Relaxed structures: I41/amd YSi2(001) on Pn-3m Ag2O(110)

6 cells of YSi2(001) on 3 of Ag2O(110), with [010] along [1-11]; the film is strained by +3.6% and −2.3% in the plane and −0.6% along its normal. The learned potential PET-MAD placed the film on the substrate, for up to three pairs of terminations. DFT then relaxed up to 6 Å on each side of the interface, with the rest of the substrate held and the rest of the film rigid, and the same atoms of each slab alone.

The interface (84 Ag, 42 O, 48 Si and 24 Y atoms), relaxed in r2SCAN+rVV10:
198
Lattice="4.7286 6.6872 0 -9.4571 6.6872 0 0 0 50.4" pbc="T T F"
Ag -7.308 6.701 7.313
Ag -2.579 6.701 7.313
Ag 2.149 6.701 7.313
O -9.364 6.704 7.982
O -4.635 6.704 7.982
O 0.094 6.704 7.982
O -2.198 3.36 8.069
O -6.927 10.047 8.069
O -2.198 10.047 8.069
Ag -5.596 4.883 8.246
Ag -0.867 4.883 8.246
Ag -5.596 11.57 8.246
Ag -0.881 1.828 8.258
Ag -5.609 8.515 8.258
Ag -0.881 8.515 8.258
Ag -3.379 3.36 9.728
Ag 1.35 3.36 9.728
Ag -3.379 10.047 9.728
Ag -8.45 6.694 9.892
Ag -3.721 6.694 9.892
Ag 1.008 6.694 9.892
Ag -1.135 1.687 11.43
O -4.643 3.356 11.375
O 0.085 3.356 11.375
Ag -5.866 5.024 11.437
Ag -1.137 5.024 11.437
Ag -5.864 8.374 11.43
Ag -1.135 8.374 11.43
O -4.643 10.043 11.375
Ag -5.866 11.711 11.437
O -7.077 6.7 11.459
O -2.348 6.7 11.459
O 2.38 6.7 11.459
Ag -3.546 3.344 13.112
Ag 1.182 3.344 13.112
Ag -8.275 6.687 13.112
Ag -3.546 6.687 13.112
Ag 1.182 6.687 13.112
Ag -3.546 10.031 13.112
O 0 0 14.783
Ag -1.182 1.672 14.783
O -2.364 3.344 14.783
O 2.364 3.344 14.783
Ag -5.911 5.015 14.783
Ag -1.182 5.015 14.783
Ag 3.546 5.015 14.783
O -4.729 6.687 14.783
O 0 6.687 14.783
Ag -5.911 8.359 14.783
Ag -1.182 8.359 14.783
O -2.364 10.031 14.783
Ag -3.546 3.344 16.455
Ag 1.182 3.344 16.455
Ag -8.275 6.687 16.455
Ag -3.546 6.687 16.455
Ag 1.182 6.687 16.455
Ag -3.546 10.031 16.455
Ag -1.182 1.672 18.127
O -4.729 3.344 18.127
O 0 3.344 18.127
Ag -5.911 5.015 18.127
Ag -1.182 5.015 18.127
Ag 3.546 5.015 18.127
O -7.093 6.687 18.127
O -2.364 6.687 18.127
O 2.364 6.687 18.127
Ag -5.911 8.359 18.127
Ag -1.182 8.359 18.127
O -4.729 10.031 18.127
Ag -3.546 3.344 19.799
Ag 1.182 3.344 19.799
Ag -8.275 6.687 19.799
Ag -3.546 6.687 19.799
Ag 1.182 6.687 19.799
Ag -3.546 10.031 19.799
O 0 0 21.471
Ag -1.182 1.672 21.471
O -2.364 3.344 21.471
O 2.364 3.344 21.471
Ag -5.911 5.015 21.471
Ag -1.182 5.015 21.471
Ag 3.546 5.015 21.471
O -4.729 6.687 21.471
O 0 6.687 21.471
Ag -5.911 8.359 21.471
Ag -1.182 8.359 21.471
O -2.364 10.031 21.471
Ag -3.546 3.344 23.142
Ag 1.182 3.344 23.142
Ag -8.275 6.687 23.142
Ag -3.546 6.687 23.142
Ag 1.182 6.687 23.142
Ag -3.546 10.031 23.142
Ag -5.997 5.057 24.518
O 2.741 6.43 24.464
Ag -5.977 8.382 24.456
Ag -0.898 1.521 24.572
Ag -1.281 5.022 24.679
O 0.029 3.382 24.839
O -4.74 10.034 24.793
O -0.03 10.034 24.825
O -7.194 6.728 24.877
Ag -1.327 8.346 24.904
O -2.582 6.646 24.954
Ag 1.275 6.738 25.937
Ag -5.517 11.88 25.878
Ag -2.823 2.925 25.998
Ag -4.201 6.919 26.305
Ag -3.202 10.166 26.45
Ag 1.175 3.735 26.624
Ag -5.12 4.117 26.981
Ag -7.937 6.373 27.023
O -0.373 7.063 27.126
Ag -5.863 9.296 27.051
Ag 3.683 7.375 27.493
Ag -1.022 5.104 27.565
O -5.815 7.154 27.756
O -1.496 2.955 27.872
Ag -1.682 8.563 28.144
Ag -5.11 11.449 28.588
Ag -3.515 5.736 28.703
Si 1.986 3.94 28.917
Ag 1.021 7.559 28.869
Ag -2.281 11.208 28.97
Si -4.506 3.487 29.336
Si -2.19 2.829 29.359
O -7.6 9.128 29.654
Y -6.05 7.513 29.775
Si 0.212 5.326 29.962
Si -2.898 7.667 30.108
O -0.505 0.661 30.226
Si -8.662 6.25 30.186
O -4.252 8.699 30.156
Y 0.358 2.446 31.306
Si -5.561 4.393 31.312
Y 2.876 5.958 31.389
Y -2.65 4.764 31.495
Y -0.36 8.126 31.543
Y -3.623 10.268 31.567
Si 0.096 5.308 32.36
Si -6.318 9.766 32.505
Si -2.389 1.994 32.58
Si -8.373 6.463 32.581
Si -3.093 7.447 32.559
Si -4.123 3.262 33.663
Si -6.759 5.156 33.657
Si -0.74 0.808 33.756
Si 1.598 4.207 33.785
Si -1.444 6.398 33.771
Si -4.75 8.578 33.786
Y -1.162 3.623 34.914
Y -4.258 5.883 34.997
Y 1.236 7.016 34.971
Y -7.45 8.09 34.965
Y -1.942 9.175 35.004
Y -5.079 11.44 34.972
Si -0.753 0.864 36.072
Si -3.906 3.093 36.072
Si 1.611 4.208 36.072
Si -7.058 5.322 36.072
Si -1.541 6.437 36.072
Si -4.694 8.666 36.072
Si 0.429 2.537 37.236
Si -2.723 4.766 37.236
Si 2.794 5.88 37.236
Si -5.875 6.995 37.236
Si -0.359 8.109 37.236
Si -3.511 10.338 37.236
Y -2.329 1.976 38.393
Y -5.482 4.205 38.393
Y 0.035 5.32 38.393
Y -8.634 6.435 38.393
Y -3.117 7.549 38.393
Y -6.27 9.778 38.393
Si 0.429 2.533 39.541
Si -2.724 4.762 39.541
Si 2.793 5.876 39.541
Si -5.876 6.991 39.541
Si -0.359 8.105 39.541
Si -3.512 10.334 39.541
Si -1.139 3.658 40.831
Si -4.292 5.887 40.831
Si 1.225 7.002 40.831
Si -7.444 8.116 40.831
Si -1.928 9.231 40.831
Si -5.08 11.46 40.831
Y -0.751 0.871 41.989
Y -3.903 3.1 41.989
Y 1.613 4.215 41.989
Y -7.056 5.329 41.989
Y -1.539 6.444 41.989
Y -4.691 8.673 41.989
Si -1.15 3.657 43.113
Si -4.302 5.886 43.113
Si 1.214 7 43.113
Si -7.455 8.115 43.113
Si -1.938 9.23 43.113
Si -5.09 11.459 43.113

The strained slab of I41/amd YSi2(001) alone (48 Si and 24 Y atoms), relaxed in r2SCAN+rVV10:
72
Lattice="4.7286 6.6872 0 -9.4571 6.6872 0 0 0 25.92" pbc="T T F"
Si -2.318 1.978 6.515
Si -5.47 4.207 6.515
Si 0.046 5.322 6.515
Si -8.623 6.436 6.515
Si -3.106 7.551 6.515
Si -6.258 9.78 6.515
Y 0.442 2.535 7.64
Y -2.711 4.764 7.64
Y 2.806 5.879 7.64
Y -5.863 6.993 7.64
Y -0.347 8.108 7.64
Y -3.499 10.337 7.64
Si -2.315 1.978 8.783
Si -5.467 4.207 8.783
Si 0.049 5.322 8.783
Si -8.62 6.436 8.783
Si -3.103 7.551 8.783
Si -6.255 9.78 8.783
Si -0.741 0.86 10.08
Si -3.894 3.089 10.08
Si 1.623 4.203 10.08
Si -7.046 5.318 10.08
Si -1.53 6.432 10.08
Si -4.682 8.661 10.08
Y -1.135 3.647 11.261
Y -4.288 5.876 11.261
Y 1.229 6.99 11.261
Y -7.44 8.105 11.261
Y -1.923 9.219 11.261
Y -5.076 11.448 11.261
Si -0.741 0.861 12.373
Si -3.893 3.09 12.373
Si 1.624 4.204 12.373
Si -7.045 5.319 12.373
Si -1.529 6.433 12.373
Si -4.681 8.662 12.373
Si 0.442 2.533 13.537
Si -2.71 4.762 13.537
Si 2.806 5.877 13.537
Si -5.863 6.991 13.537
Si -0.346 8.106 13.537
Si -3.498 10.335 13.537
Y -2.317 1.973 14.694
Y -5.469 4.202 14.694
Y 0.048 5.317 14.694
Y -8.621 6.431 14.694
Y -3.105 7.546 14.694
Y -6.257 9.775 14.694
Si 0.442 2.529 15.841
Si -2.711 4.758 15.841
Si 2.806 5.873 15.841
Si -5.863 6.987 15.841
Si -0.346 8.102 15.841
Si -3.499 10.331 15.841
Si -1.127 3.655 17.131
Si -4.279 5.884 17.131
Si 1.238 6.998 17.131
Si -7.431 8.113 17.131
Si -1.915 9.227 17.131
Si -5.067 11.456 17.131
Y -0.738 0.868 18.29
Y -3.89 3.097 18.29
Y 1.626 4.212 18.29
Y -7.043 5.326 18.29
Y -1.526 6.441 18.29
Y -4.679 8.67 18.29
Si -1.137 3.654 19.414
Si -4.29 5.883 19.414
Si 1.227 6.997 19.414
Si -7.442 8.112 19.414
Si -1.925 9.226 19.414
Si -5.078 11.455 19.414
